Relaxed structures: amorphous SiO2/HfO2 with an oxide layer of 75% Na and 25% Be

Each slab has the added oxide between SiO2 below and HfO2 above. Learned potentials melted, quenched and relaxed it. DFT then relaxed only its middle, for up to 12 steps.

A slab (Be2Hf24Na6O101Si24), relaxed in r2SCAN:
157
Lattice="10.5 0 0 0 10.5 0 0 0 28" pbc="T T F"
O 10.183 8.895 5.128
O 0.717 1.18 5.351
O 9.416 6.224 5.399
O 10.373 3.712 5.477
O 7.665 4.291 5.749
O 4.187 0.811 5.846
Si 0.645 10.102 5.823
O 5.076 3.48 5.891
Si 9.2 7.764 5.894
O 7.568 8.087 5.948
O 2.51 2.918 6.028
O 2.205 9.547 5.979
Si 9.216 4.729 6.053
Si 0.905 2.618 6.154
O 4.89 8.663 6.301
Si 3.995 2.358 6.42
Si 6.223 4.49 6.497
O 5.842 6.102 6.458
Si 3.746 9.859 6.52
Si 6.169 7.696 6.757
O 10.27 10.38 7.157
O 9.73 7.758 7.429
O 9.373 4.705 7.683
O 0.59 2.769 7.774
O 4.166 2.169 8.04
O 6.368 3.982 8.025
O 3.679 10.112 8.14
Si 9.988 9.17 8.17
O 6.127 0.39 8.322
O 6.428 7.874 8.38
Si 10.389 3.931 8.696
Si 4.596 0.791 8.803
O 0.977 9.071 8.791
O 8.571 9.499 8.847
O 4.069 4.808 9.162
O 1.034 4.89 9.198
O 2.6 6.765 9.295
Si 7.236 10.25 9.423
Na 1.082 1.265 9.496
Si 5.643 4.578 9.46
O 9.64 2.981 9.74
Si 2.564 4.996 9.82
Si 1.804 8.036 9.813
Si 6.886 7.459 9.851
O 6.106 6.047 10.079
O 8.433 7.136 10.131
O 7.718 1.083 10.214
O 2.58 3.196 10.22
O 4.416 1.164 10.381
O 6.59 9.066 10.431
O 5.87 3.563 10.726
O 2.713 9.064 10.701
Si 8.847 2.088 10.828
O 0.703 7.436 10.903
Si 3.304 2.168 11.201
O 9.989 1.106 11.435
O 2.324 5.334 11.437
O 2.234 0.984 11.53
O 8.244 3.198 11.802
Hf 9.079 7.368 11.975
Si 2.368 9.936 12.02
Si 1.377 6.471 12.104
Si 6.641 3.238 12.211
O 8.919 9.316 12.225
Na 5.836 10.247 12.414
Si 9.961 10.464 12.63
O 3.626 2.848 12.655
O 0.901 9.705 12.651
Na 4.212 5.224 12.788
O 10.496 6.076 12.837
O 7.462 6.954 12.776
O 6.335 1.854 12.925
O 2.428 7.338 12.923
O 6.394 4.532 13.162
O 3.467 9.783 13.204
Be 6.584 6.064 13.665
O 9.623 0.648 14.017
O 5.18 6.943 14.133
Si 3.481 2.832 14.328
Na 10.04 4.42 14.404
Hf 3.405 7.819 14.571
Be 2.92 10.457 14.563
O 2.12 3.697 14.78
O 3.422 1.33 14.883
O 4.636 3.742 14.927
O 8.336 3.111 14.968
O 7.169 5.888 15.18
Hf 8.183 1.183 15.294
O 2.57 6.278 15.419
Hf 6.579 3.898 15.451
O 2.273 9.378 15.451
O 4.87 9.008 15.587
O 7.499 9.555 15.682
Hf 6.362 7.587 15.897
O 6.287 1.758 15.956
Si 2.14 4.833 16.003
O 0.58 4.942 16.543
Hf 5.222 0.189 16.609
O 8.888 1.066 17.097
O 3.128 4.517 17.243
O 6.867 4.229 17.387
O 5.306 6.735 17.355
O 3.533 0.374 17.524
Hf 2.048 9.465 17.518
O 10.481 9.603 17.463
O 7.769 7.497 17.555
Hf 8.298 9.459 17.594
O 6.385 10.141 18.047
O 2.742 7.775 18.082
O 0.406 2.706 18.387
Hf 0.088 4.592 18.457
Hf 6.918 5.815 18.541
Hf 3.536 6.034 18.565
Na 7.128 2.109 18.736
Hf 10.366 0.837 18.753
Na 2.95 2.295 18.855
O 1.613 0.031 19.226
O 8.754 5.059 19.153
O 5.179 5.132 19.314
O 1.751 5.2 19.273
O 8.717 10.377 19.335
O 3.453 1.183 20.892
O 6.952 1.181 20.892
O 10.459 1.185 20.894
O 3.451 6.433 20.89
O 6.956 6.43 20.888
O 10.463 6.435 20.891
O 3.449 3.905 21.089
O 6.952 3.903 21.085
O 10.453 3.906 21.085
O 3.454 9.156 21.091
O 6.953 9.153 21.086
O 10.455 9.156 21.09
Hf 1.702 5.023 21.374
Hf 5.2 5.018 21.37
Hf 8.701 5.018 21.373
Hf 1.704 10.271 21.378
Hf 5.202 10.269 21.377
Hf 8.702 10.268 21.377
Hf 3.449 2.433 22.477
Hf 6.949 2.432 22.477
Hf 10.452 2.435 22.477
Hf 3.453 7.682 22.477
Hf 6.953 7.679 22.475
Hf 10.456 7.684 22.479
O 8.698 1.137 22.848
O 5.204 6.384 22.844
O 8.703 6.386 22.844
O 1.702 1.141 22.85
O 5.201 1.136 22.85
O 1.698 3.583 22.904
O 5.201 3.577 22.898
O 8.701 3.579 22.9
O 1.703 6.389 22.851
O 1.705 8.831 22.907
O 5.205 8.826 22.902
O 8.701 8.828 22.903

A slab (Be2Hf24Na6O101Si24), relaxed in r2SCAN:
157
Lattice="10.5 0 0 0 10.5 0 0 0 28" pbc="T T F"
O 1.71 0.561 5.167
O 2.025 3.406 5.295
O 9.518 6.581 5.547
O 8.828 3.955 5.606
O 2.77 6.049 5.557
O 10.242 9.147 5.641
O 4.935 7.755 5.67
O 2.35 8.626 5.675
Si 1.447 2 5.888
O 10.325 1.927 6.011
Si 1.227 9.735 6.01
O 7.623 1.511 6.116
Si 3.375 7.465 6.125
O 7.717 8.217 6.221
Si 2.111 4.739 6.271
Si 9.323 7.994 6.329
Si 8.882 2.516 6.383
Si 9.522 5.212 6.389
Si 6.15 8.318 6.641
O 5.924 9.937 6.734
O 0.576 4.932 6.769
Si 6.875 0.625 7.282
O 2.175 1.933 7.345
O 3.033 4.495 7.566
O 1.116 10.161 7.6
O 8.635 5.38 7.757
O 3.365 7.484 7.751
O 9.944 7.774 7.835
O 8.842 2.826 7.981
O 5.944 7.46 8.021
O 8.086 10.448 8.127
O 5.98 1.523 8.274
Si 1.67 0.915 8.498
Si 8.258 4.146 8.732
Si 4.543 7.228 8.84
O 6.67 3.954 8.956
Si 3.195 4.559 9.121
O 0.171 1.103 9.232
Si 9.173 0.284 9.432
Si 5.681 2.696 9.435
Si 10.325 7.961 9.391
O 4.108 3.272 9.495
O 4.153 5.81 9.539
O 1.641 4.719 9.607
O 2.775 0.734 9.658
O 9.452 9.218 9.897
O 9.225 4.188 10.02
O 1.328 8.274 9.958
O 10.116 6.489 10.068
O 4.719 8.203 10.124
Si 0.16 4.992 10.277
O 8.543 1.04 10.668
O 5.956 2.337 10.95
Na 6.554 0.222 11.323
Si 2.891 0.6 11.32
Si 1.445 8.556 11.578
Na 7.998 2.964 11.672
O 0.447 4.319 11.679
Si 4.322 8.528 11.666
O 1.589 10.17 11.741
O 4.23 10.168 11.655
Na 0.212 1.605 11.808
O 2.88 7.908 12.04
Na 4.1 3.614 12.052
O 2.773 1.911 12.164
O 0.271 7.994 12.484
O 5.439 8.056 12.738
Si 0.746 4.487 13.246
O 2.295 4.944 13.419
O 0.292 2.998 13.747
O 10.15 5.567 13.763
O 7.018 6.649 14.345
Si 5.564 7.439 14.284
Hf 10.072 7.521 14.318
O 4.373 6.373 14.524
O 9.134 9.266 14.618
Na 2.259 1.708 14.817
O 9.097 1.42 15.089
Hf 2.521 5.988 15.161
O 1.308 7.599 15.241
O 8.043 4.279 15.273
O 5.463 8.616 15.376
O 0.914 10.389 15.354
Si 9.766 10.495 15.448
Hf 9.799 3.298 15.483
Si 7.716 5.834 15.609
O 1.125 4.491 15.665
O 9.066 6.662 16.028
O 6.631 5.812 16.821
O 3.357 0.044 16.919
O 0.275 2.241 16.9
O 3.056 2.696 16.968
Na 5.024 4.07 17.014
O 3.116 5.365 17.002
Hf 1.598 9.302 16.966
O 3.192 8.032 17.141
O 9.669 10.116 17.09
Hf 4.944 9.292 17.196
O 6.868 10.098 17.373
Hf 1.568 3.87 17.58
O 9.947 4.548 17.562
Be 8.328 9.456 17.939
O 0.757 7.796 18.004
Be 8.763 3.943 18.337
O 5.214 2.358 18.377
O 8.407 2.465 18.398
Hf 9.94 6.492 18.416
O 8.314 7.828 18.418
Hf 3.337 1.433 18.49
Hf 10.27 1.215 18.569
Hf 3.339 6.56 18.589
O 5.153 7.837 18.577
Hf 6.739 1.189 18.661
Hf 6.666 6.57 18.666
O 1.424 10.41 18.767
O 1.479 2.461 19.072
O 8.232 5.173 19.12
O 1.52 5.409 19.051
O 4.925 5.356 19.078
O 4.893 10.471 19.076
O 8.537 10.482 19.178
O 3.181 1.175 20.728
O 6.681 1.183 20.733
O 10.175 1.179 20.722
O 3.189 6.424 20.723
O 6.696 6.431 20.727
O 10.18 6.425 20.718
O 3.186 3.896 20.924
O 6.685 3.903 20.93
O 10.184 3.897 20.919
O 3.188 9.148 20.915
O 6.686 9.152 20.922
O 10.182 9.152 20.912
Hf 1.435 5.01 21.205
Hf 4.936 5.015 21.212
Hf 8.438 5.018 21.209
Hf 1.433 10.264 21.201
Hf 4.936 10.267 21.213
Hf 8.434 10.271 21.207
Hf 3.181 2.425 22.315
Hf 6.683 2.432 22.32
Hf 10.181 2.426 22.311
Hf 3.187 7.678 22.306
Hf 6.691 7.68 22.312
Hf 10.186 7.679 22.302
O 1.426 1.13 22.676
O 4.929 1.133 22.689
O 8.434 1.137 22.685
O 1.433 3.573 22.739
O 4.93 3.576 22.744
O 8.435 3.581 22.74
O 1.435 6.382 22.671
O 4.941 6.383 22.682
O 8.445 6.386 22.684
O 1.437 8.824 22.726
O 4.936 8.824 22.736
O 8.439 8.83 22.733

A slab (Be2Hf24Na6O101Si24), relaxed in r2SCAN:
157
Lattice="10.5 0 0 0 10.5 0 0 0 28" pbc="T T F"
O 8.546 9.016 5.148
O 9.991 1.163 5.345
O 8.214 6.169 5.377
O 1.482 3.083 5.773
O 9.409 3.753 5.79
Si 7.879 7.685 5.911
Si 9.007 10.452 5.899
O 6.736 4.058 5.973
O 7.59 0.715 6.116
Si 10.462 2.546 6.134
O 2.165 5.665 6.056
O 6.249 7.796 6.066
Si 8.198 4.75 6.22
O 4.088 3.887 6.394
O 3.49 7.952 6.36
Si 2.477 4.132 6.541
O 5.176 10.099 6.582
Si 4.969 8.501 6.804
Si 5.566 3.624 7.022
Si 2.273 7.023 6.955
O 0.841 7.789 7.004
Si 6.334 0.602 7.134
O 9.816 9.944 7.224
O 5.664 2.043 7.334
O 8.616 7.689 7.349
O 10.492 2.224 7.716
Si 10.016 8.405 7.725
O 8.33 4.993 7.837
O 2.137 4.033 8.126
O 5.89 4.426 8.421
O 4.992 8.235 8.393
O 6.987 0.029 8.499
O 2.608 6.528 8.48
Na 8.172 2.08 9.008
Si 7.31 4.896 9.101
Si 0.208 1.523 9.219
Si 2.56 5.104 9.284
O 10.184 8.304 9.29
O 9.634 0.422 9.657
O 1.659 0.983 9.661
O 3.998 4.78 9.912
O 7.265 6.331 9.891
Si 4.333 8.634 9.856
O 10.395 2.913 10.003
O 2.886 9.348 9.972
Si 6.818 10.344 10.113
O 8 3.919 10.182
O 1.509 4.946 10.512
O 5.392 9.706 10.48
Si 9.627 9.116 10.587
O 7.989 9.426 10.668
O 6.926 1.301 10.76
O 4.182 7.354 10.805
Si 1.896 10.334 10.821
Si 0.581 3.775 11.16
Si 4.427 4.136 11.334
O 0.53 9.579 11.348
O 5.863 3.446 11.446
Si 7.704 6.887 11.409
O 3.427 2.917 11.524
O 9.152 7.643 11.523
Si 8.351 4.171 11.783
O 9.911 4.57 11.936
O 2.56 0.548 12.14
Si 6.533 2.118 12.147
O 6.368 7.544 12.072
O 1.078 2.74 12.267
O 7.713 5.528 12.335
Si 4.809 6.965 12.251
O 4.51 5.358 12.394
Si 2.539 2.134 12.63
O 7.981 2.838 12.62
O 5.823 1.27 13.234
Na 6.096 9.573 13.269
O 4.24 7.646 13.547
Na 0.102 6.189 13.715
O 2.974 2.56 14.089
Na 3.788 4.562 14.844
Be 5.151 7.336 14.82
Na 3.725 0.518 14.971
Na 9.191 2.771 14.961
O 1.228 4.737 14.99
O 0.759 1.913 15.147
Be 1.689 3.166 15.072
O 5.95 8.565 15.171
O 5.315 5.98 15.489
O 2.361 3.323 16.719
O 10.259 7.008 16.674
O 5.034 0.174 16.811
O 5.048 3.375 16.782
O 7.581 3.44 16.753
O 2.306 7.017 16.836
O 10.286 10.307 16.843
O 2.307 10.352 16.826
O 7.561 0.119 16.86
O 10.301 3.485 16.944
Hf 6.276 5.135 17.008
Hf 0.941 5.217 16.971
O 7.322 6.99 16.992
Hf 6.354 8.944 17.016
Hf 0.9 1.593 17.07
Hf 6.225 1.773 17.315
Hf 0.934 8.665 17.263
O 4.711 8.54 18.159
Hf 3.595 3.436 18.305
O 4.742 5.361 18.307
Hf 3.621 10.479 18.34
Hf 8.907 3.507 18.394
Hf 3.497 6.938 18.42
Hf 8.826 6.949 18.355
Hf 8.911 10.438 18.398
O 9.964 1.672 18.588
O 9.987 5.296 18.554
O 4.766 1.746 18.724
O 2.219 5.143 18.742
O 10.032 8.635 18.696
O 2.263 1.683 18.772
O 7.468 5.151 18.813
O 7.504 8.796 18.827
O 7.473 1.766 18.875
O 2.234 8.718 18.865
O 3.376 3.46 20.493
O 8.626 3.461 20.5
O 3.378 6.958 20.492
O 8.629 6.957 20.499
O 3.377 10.456 20.492
O 8.629 10.458 20.5
O 0.848 3.462 20.688
O 6.101 3.464 20.692
O 0.851 6.962 20.69
O 6.102 6.964 20.693
O 0.85 10.463 20.691
O 6.102 10.465 20.691
Hf 1.964 1.714 20.976
Hf 7.216 1.714 20.983
Hf 1.965 5.212 20.977
Hf 7.216 5.213 20.985
Hf 1.966 8.712 20.977
Hf 7.217 8.713 20.984
Hf 4.629 3.462 22.077
Hf 9.881 3.462 22.082
Hf 4.629 6.962 22.078
Hf 9.881 6.962 22.082
Hf 4.628 10.461 22.077
Hf 9.881 10.462 22.083
O 3.334 1.711 22.447
O 3.336 5.214 22.448
O 3.336 8.71 22.45
O 0.527 1.713 22.504
O 5.775 1.713 22.505
O 8.585 1.714 22.456
O 0.529 5.211 22.503
O 5.776 5.212 22.505
O 8.586 5.214 22.459
O 0.528 8.713 22.503
O 5.775 8.715 22.504
O 8.587 8.71 22.457

A slab (Be2Hf24Na6O101Si24), relaxed in r2SCAN:
157
Lattice="10.5 0 0 0 10.5 0 0 0 28" pbc="T T F"
O 1.194 2.421 5.193
O 9.444 0.815 5.553
O 3.773 2.955 5.619
O 1.853 4.984 5.576
O 1.628 7.661 5.671
O 5.391 8.342 5.827
Si 2.246 3.444 5.911
O 3.962 6.274 5.897
O 7.312 9.922 5.852
O 5.031 0.62 5.967
Si 0.433 1.247 6.015
O 1.341 10.381 5.972
O 9.752 8.802 6.142
Si 2.404 6.354 6.266
O 6.418 5.698 6.398
Si 0.856 8.887 6.41
Si 5.823 9.786 6.441
Si 8.786 10.09 6.405
Si 4.861 2.137 6.525
O 6.269 3.005 6.537
Si 5.295 6.881 6.541
Si 6.443 4.4 7.39
O 0.125 1.775 7.518
O 2.088 3.343 7.51
O 2.34 6.485 7.895
O 1.108 8.76 8.007
O 8.699 10.322 8.02
O 4.353 1.982 8.077
O 5.27 7.155 8.143
O 5.719 9.681 8.069
O 5.158 4.375 8.386
O 7.704 4.504 8.421
Si 0.986 2.712 8.498
Si 1.553 7.498 8.909
Si 5.941 8.342 8.998
O 0.121 3.906 9.146
Si 4.968 2.977 9.206
O 0.213 6.675 9.195
O 7.511 8.329 9.332
O 6.367 2.191 9.357
Si 8.493 9.648 9.49
Na 3.468 0.266 9.683
O 1.492 1.749 9.724
Si 0.073 5.292 9.999
Si 7.861 4.49 10.052
O 2.551 7.921 10.104
O 5.042 8.643 10.303
O 9.796 9.138 10.279
O 7.772 0.282 10.422
O 4.245 2.958 10.642
O 6.527 5.208 10.578
O 9.076 5.399 10.597
Si 7.208 1.766 10.67
O 8.223 3.033 10.727
O 1.196 5.344 11.109
Si 3.843 7.857 11.118
Si 1.119 1.508 11.348
O 4.392 6.401 11.483
O 10.289 0.656 11.692
O 2.376 0.553 11.806
O 6.188 1.774 11.929
Si 10.056 9.528 11.887
O 0.923 2.919 12.027
Si 5.806 5.69 11.971
Si 4.92 2.827 12.189
O 3.587 8.815 12.386
O 1.004 8.952 12.409
Si 1.323 4.458 12.489
O 5.525 4.249 12.681
O 2.892 4.394 12.793
Na 8.908 6.18 12.923
O 6.652 6.605 12.915
O 8.973 8.945 12.854
Si 2.337 9.777 12.911
O 4.04 2.192 13.344
Na 6.857 8.733 13.301
O 0.291 5.001 13.58
Be 2.965 3.215 13.8
O 2.398 10.125 14.438
Na 0.31 8.055 14.547
Na 4.096 5.614 14.598
Na 4.513 0.716 14.878
O 2.048 3.484 14.932
Be 1.213 5.003 14.972
O 1.972 6.417 14.959
O 8.63 8.43 16.534
O 3.384 1.436 16.572
O 6.11 1.361 16.555
O 8.578 1.446 16.621
O 0.756 4.875 16.564
O 6.083 4.978 16.594
O 8.547 4.951 16.584
O 0.868 8.518 16.628
O 3.39 8.466 16.584
O 6.157 8.485 16.573
O 0.888 1.396 16.68
O 3.333 4.955 16.732
Hf 2.184 3.145 16.939
Hf 2.219 6.773 16.897
Hf 2.18 10.2 16.884
Hf 7.455 3.2 17.009
Hf 7.435 6.695 17.023
Hf 7.473 10.187 17.052
Hf 4.766 1.438 18.135
Hf 10.048 1.442 18.143
Hf 10.02 4.946 18.137
Hf 10.054 8.439 18.144
Hf 4.77 8.459 18.119
Hf 4.751 4.95 18.154
O 3.687 3.154 18.407
O 8.889 3.204 18.408
O 3.717 6.739 18.408
O 8.891 6.701 18.402
O 3.652 10.205 18.359
O 8.914 10.173 18.425
O 0.901 3.21 18.591
O 6.21 3.17 18.57
O 0.908 6.686 18.555
O 6.219 6.718 18.598
O 0.947 10.174 18.591
O 6.205 10.194 18.606
O 5.044 1.444 20.275
O 10.295 1.445 20.274
O 5.043 4.947 20.274
O 10.293 4.947 20.272
O 5.043 8.444 20.273
O 10.294 8.447 20.272
O 2.322 1.438 20.47
O 7.572 1.439 20.47
O 2.322 4.936 20.469
O 7.572 4.937 20.472
O 2.322 8.438 20.469
O 7.572 8.438 20.469
Hf 1.209 3.188 20.758
Hf 6.459 3.189 20.759
Hf 1.21 6.688 20.756
Hf 6.459 6.688 20.758
Hf 1.208 10.188 20.758
Hf 6.459 10.187 20.757
Hf 3.795 1.437 21.86
Hf 9.046 1.438 21.859
Hf 3.794 4.937 21.859
Hf 9.046 4.938 21.858
Hf 3.795 8.436 21.858
Hf 9.045 8.438 21.858
O 5.09 3.192 22.23
O 10.341 3.193 22.228
O 5.09 6.692 22.231
O 10.341 6.693 22.229
O 5.09 10.19 22.23
O 10.341 10.193 22.231
O 2.649 3.187 22.284
O 7.9 3.188 22.286
O 2.65 6.686 22.282
O 7.9 6.688 22.283
O 2.65 10.187 22.284
O 7.9 10.188 22.282

A slab (Be2Hf24Na6O101Si24), relaxed in r2SCAN:
157
Lattice="10.5 0 0 0 10.5 0 0 0 28" pbc="T T F"
O 4.05 3.231 5.19
O 6.595 4.036 5.263
O 1.349 4.02 5.443
O 7.47 6.649 5.453
O 6.12 1.372 5.6
O 5.039 7.69 5.608
O 3.249 5.728 5.673
Si 5.555 2.891 5.775
O 6.96 9.418 5.81
Si 2.902 4.169 5.923
O 9.084 4.483 5.861
Si 7.578 5.099 6.027
Si 6.583 7.89 6.09
O 8.576 0.774 6.281
Si 0.034 3.964 6.427
Si 3.808 7.034 6.437
Si 7.029 0.372 6.536
O 2.605 8.134 6.547
O 0.008 2.388 6.815
O 0.534 10.145 6.779
Si 9.966 0.881 7.091
O 5.448 2.96 7.381
Si 1.488 8.949 7.433
O 2.979 3.756 7.514
O 0.316 5.029 7.619
O 6.995 5.216 7.562
O 6.71 7.757 7.714
O 4.504 6.445 7.811
O 0.514 7.755 7.989
O 6.599 0.377 8.16
Si 4.164 3.02 8.338
Si 6.077 6.374 8.281
O 2.411 9.719 8.518
O 9.461 0.794 8.621
Si 0.559 6.25 8.629
O 3.743 1.508 8.747
Si 2.654 0.541 9.406
O 9.513 6.255 9.354
O 1.321 1.459 9.476
O 4.473 3.958 9.637
Si 6.903 0.576 9.688
O 1.645 5.894 9.739
O 6.653 6.322 9.819
O 7.165 2.114 9.926
Si 10.324 1.143 9.997
Si 8.245 5.929 10.317
Be 4.204 5.144 10.435
O 9.632 2.37 10.748
O 8.069 4.382 10.656
O 6.807 10.008 10.777
O 3.26 10.487 10.778
O 10.408 10.367 10.962
Si 8.095 2.847 11.108
O 3.576 6.203 11.28
Si 1.983 5.797 11.355
O 8.58 6.651 11.726
O 2.076 4.294 11.932
O 0.806 6.581 12.139
Si 2.932 0.352 12.338
O 2.174 1.793 12.277
O 7.535 2.425 12.508
Na 4.666 8.42 12.576
Si 0.175 10.018 12.556
Na 7.791 0.05 12.727
Si 9.826 7.057 12.691
O 9.813 8.668 12.683
O 1.764 9.793 12.778
Na 5.374 2.338 13.054
Si 2.053 3.175 13.117
O 4.257 0.289 13.185
O 9.976 0.639 13.461
O 0.66 3.327 13.909
O 3.3 3.117 14.175
O 9.487 6.622 14.208
O 4.212 7.758 14.609
O 7.731 9.264 14.744
Hf 10.198 1.986 14.98
Na 3.597 0.94 15.22
O 0.483 8.855 15.194
O 3.028 5.359 15.401
O 8.17 1.548 15.476
Be 3.139 3.86 15.543
Hf 9.267 8.012 15.629
O 1.134 0.918 15.731
Si 3.783 6.728 15.704
Si 7.697 0.016 15.764
Na 5.81 8.543 16.137
O 6.197 0.332 16.351
O 5.067 6.469 16.74
O 10.45 2.976 16.82
Hf 1.538 9.056 16.813
O 2.801 3.178 16.938
O 2.821 7.428 16.911
O 8.73 9.951 16.883
O 5.399 3.664 17.011
O 8.002 6.846 16.967
Na 1.376 5.404 17.07
O 3.06 10.498 17.141
O 7.894 3.739 17.209
Hf 6.649 2.1 17.338
O 10.493 7.688 17.346
Hf 6.621 5.323 17.537
Hf 1.433 1.683 17.637
O 0.631 10.235 18.132
O 5.233 8.694 18.468
O 5.211 1.672 18.644
Hf 3.98 3.589 18.644
Hf 9.411 3.576 18.602
O 10.391 5.253 18.656
Hf 9.209 6.91 18.7
Hf 4 7.044 18.707
Hf 9.303 0.072 18.788
Hf 4.187 10.327 18.768
O 7.926 1.667 18.908
O 5.295 5.321 19.014
O 10.468 1.893 19.072
O 2.798 5.261 19.063
O 2.749 1.861 19.207
O 7.903 5.334 19.183
O 2.767 8.731 19.212
O 8.411 8.778 19.237
O 3.924 0.026 20.831
O 9.172 0.027 20.824
O 3.921 3.523 20.831
O 9.171 3.524 20.826
O 3.919 7.021 20.825
O 9.168 7.022 20.819
O 1.394 0.026 21.024
O 6.641 0.022 21.021
O 1.391 3.524 21.025
O 6.64 3.521 21.024
O 1.387 7.024 21.014
O 6.639 7.023 21.014
Hf 2.508 1.775 21.315
Hf 7.756 1.773 21.308
Hf 2.505 5.275 21.309
Hf 7.755 5.273 21.303
Hf 2.505 8.773 21.306
Hf 7.755 8.772 21.301
Hf 5.169 0.02 22.416
Hf 10.418 0.022 22.412
Hf 5.169 3.522 22.416
Hf 10.416 3.523 22.414
Hf 5.168 7.021 22.409
Hf 10.416 7.023 22.406
O 1.062 1.774 22.839
O 3.87 1.776 22.795
O 6.313 1.77 22.835
O 9.119 1.775 22.786
O 1.06 5.276 22.833
O 3.869 5.276 22.786
O 6.313 5.274 22.831
O 9.118 5.278 22.782
O 1.062 8.77 22.831
O 3.871 8.771 22.781
O 6.314 8.769 22.831
O 9.12 8.774 22.776

A slab (Be2Hf24Na6O101Si24), relaxed in r2SCAN:
157
Lattice="10.5 0 0 0 10.5 0 0 0 28" pbc="T T F"
O 5.556 5.339 5.359
O 2.915 6.08 5.386
O 3.831 10.454 5.398
O 4.749 7.971 5.479
O 6.627 9.704 5.502
O 1.243 9.675 5.633
O 7.293 3.114 5.911
Si 4.431 6.442 5.864
O 9.223 9.119 5.901
Si 5.069 9.499 5.938
O 1.045 4.351 6.02
O 0.517 7.113 6.018
Si 2.395 0.167 6.196
O 1.891 1.73 6.251
O 9.864 2.401 6.322
Si 1.555 5.878 6.275
Si 6.113 4.17 6.357
Si 0.204 8.68 6.409
Si 7.862 9.688 6.579
Si 0.844 2.901 6.756
O 4.822 3.277 6.83
Si 8.362 2.306 6.888
O 8.015 0.734 7.067
O 4.457 6.346 7.478
O 5.171 9.845 7.537
O 6.718 4.893 7.696
O 2.683 10.059 7.683
O 7.599 8.615 7.794
O 1.917 5.953 7.856
O 0.293 8.938 8.016
Si 4.509 2.993 8.409
O 8.348 3.036 8.359
O 0.941 3.118 8.369
Si 3.371 5.82 8.541
Si 4.021 10.445 8.519
O 3.85 1.557 8.608
Si 7.117 3.914 8.94
O 3.652 4.265 8.959
O 5.886 2.907 9.244
Si 7.661 8.534 9.441
Si 0.243 8.682 9.599
O 3.626 6.773 9.809
O 7.042 7.13 9.927
O 3.959 9.7 9.889
Si 0.806 3.214 9.988
O 9.181 8.66 9.993
O 0.919 7.343 10.193
O 0.992 9.979 10.192
O 7.391 4.666 10.34
O 6.847 9.641 10.298
O 1.131 4.731 10.442
O 1.786 2.042 10.607
O 9.849 2.815 10.575
Si 6.927 6.033 11.111
Si 1.353 0.618 11.256
O 7.879 1.254 11.267
Si 1.113 6.126 11.271
Si 3.978 6.811 11.392
Si 4.058 9.841 11.461
O 5.353 5.961 11.601
Si 6.911 0.009 11.687
O 5.27 0.358 11.837
Si 9.265 1.919 11.799
O 2.572 6.278 12.034
O 4.231 8.324 11.967
O 2.682 0.039 12.05
O 10.485 0.803 12.139
O 7.862 6.269 12.389
O 10.485 6.289 12.391
Na 4.642 2.166 13.109
O 8.931 2.689 13.143
O 7.371 9.964 13.105
O 0.909 3.621 13.314
Si 9.165 6.365 13.402
Be 9.945 3.752 13.628
Na 9.597 9.834 13.8
O 9.249 7.712 14.23
O 9.263 4.994 14.291
Na 3.221 10.031 14.261
Na 1.851 6.52 14.397
Na 7.161 2.945 14.514
O 3.115 1.662 14.634
O 3.503 4.642 14.601
Be 6.837 10.355 14.609
O 5.815 1.003 14.738
Hf 2.095 3.295 14.824
O 3.215 8.075 14.94
O 7.685 9.733 15.781
O 0.505 3.239 16.131
O 0.049 9.748 16.098
O 5.631 3.148 16.224
Hf 4.406 1.417 16.345
O 8.318 3.148 16.34
O 8.153 6.391 16.35
O 0.219 6.521 16.261
O 5.505 6.531 16.259
Na 9.269 1.174 16.405
Hf 4.431 4.815 16.431
Hf 9.167 8.198 16.358
O 4.873 9.91 16.535
Hf 4.044 8.006 16.628
Hf 9.361 4.786 16.661
O 3.083 3.285 16.887
O 3.021 6.08 17.124
O 2.453 0.932 17.278
O 2.445 8.458 17.803
Hf 1.129 9.999 17.774
Hf 6.611 9.97 17.773
Hf 1.404 2.75 17.886
Hf 6.924 2.957 17.873
Hf 6.79 6.505 17.898
Hf 1.313 6.675 17.897
O 7.852 8.336 17.938
O 7.713 1.107 17.974
O 5.242 1.388 18.238
O 8.012 4.766 18.24
O 0.115 1.258 18.329
O 0.34 4.712 18.262
O 5.396 4.776 18.302
O 10.439 8.232 18.287
O 5.379 8.148 18.369
O 1.247 2.994 19.973
O 6.497 2.994 19.971
O 1.248 6.494 19.975
O 6.498 6.496 19.973
O 1.251 9.989 19.978
O 6.499 9.992 19.974
O 3.97 3.002 20.167
O 9.22 2.993 20.165
O 3.969 6.505 20.169
O 9.221 6.497 20.169
O 3.97 9.999 20.168
O 9.222 9.993 20.168
Hf 5.085 1.25 20.454
Hf 10.336 1.244 20.456
Hf 10.335 4.745 20.455
Hf 5.085 4.753 20.455
Hf 10.339 8.245 20.46
Hf 5.088 8.251 20.457
Hf 2.5 3 21.557
Hf 7.748 2.993 21.555
Hf 2.5 6.501 21.561
Hf 7.75 6.495 21.558
Hf 2.503 9.998 21.562
Hf 7.751 9.993 21.558
O 6.453 1.248 21.929
O 1.204 1.25 21.93
O 6.454 4.749 21.929
O 1.204 4.75 21.931
O 1.209 8.245 21.936
O 6.458 8.246 21.931
O 8.895 1.244 21.98
O 3.646 1.252 21.979
O 8.895 4.742 21.979
O 3.646 4.752 21.981
O 8.9 8.246 21.986
O 3.652 8.252 21.988
